Relaxed structures: K2VFCl4

In K2VFCl4, every V atom was replaced by Ti, Mn or Fe. Each began in the structure of K2VFCl4, and the atoms and the lattice relaxed within its symmetry.

K2VFCl4 (P4/mmm), spin-polarized, relaxed in PBEsol (GPAW):
{"group": "P4/mmm", "cell": {"a": 7.156, "c": 3.89}, "sites": [["Cl", "4j", 0.2338, 0.2338, 0], ["F", "1b", 0, 0, 0.5], ["K", "2e", 0, 0.5, 0.5], ["V", "1a", 0, 0, 0]]}

K2VFCl4 (P4/mmm), spin-polarized, relaxed in rSCAN (GPAW):
{"group": "P4/mmm", "cell": {"a": 7.231, "c": 3.895}, "sites": [["Cl", "4j", 0.2332, 0.2332, 0], ["F", "1b", 0, 0, 0.5], ["K", "2e", 0, 0.5, 0.5], ["V", "1a", 0, 0, 0]]}

K2TiFCl4 (P4/mmm), spin-polarized, relaxed in PBEsol (GPAW):
{"group": "P4/mmm", "cell": {"a": 7.153, "c": 3.949}, "sites": [["Cl", "4j", 0.2376, 0.2376, 0], ["F", "1b", 0, 0, 0.5], ["K", "2e", 0, 0.5, 0.5], ["Ti", "1a", 0, 0, 0]]}

K2MnFCl4 (P4/mmm), spin-polarized, relaxed in PBEsol (GPAW):
{"group": "P4/mmm", "cell": {"a": 6.985, "c": 4.029}, "sites": [["Cl", "4j", 0.2367, 0.2367, 0], ["F", "1b", 0, 0, 0.5], ["K", "2e", 0, 0.5, 0.5], ["Mn", "1a", 0, 0, 0]]}

K2FeFCl4 (P4/mmm), spin-polarized, not the ground state, relaxed in PBEsol (GPAW):
{"group": "P4/mmm", "cell": {"a": 7.062, "c": 4.008}, "sites": [["Cl", "4j", 0.2367, 0.2367, 0], ["F", "1b", 0, 0, 0.5], ["Fe", "1a", 0, 0, 0], ["K", "2e", 0, 0.5, 0.5]]}

K2FeFCl4 (P4/mmm), spin-polarized, not the ground state, relaxed in rSCAN (GPAW):
{"group": "P4/mmm", "cell": {"a": 7.14, "c": 3.988}, "sites": [["Cl", "4j", 0.2352, 0.2352, 0], ["F", "1b", 0, 0, 0.5], ["Fe", "1a", 0, 0, 0], ["K", "2e", 0, 0.5, 0.5]]}
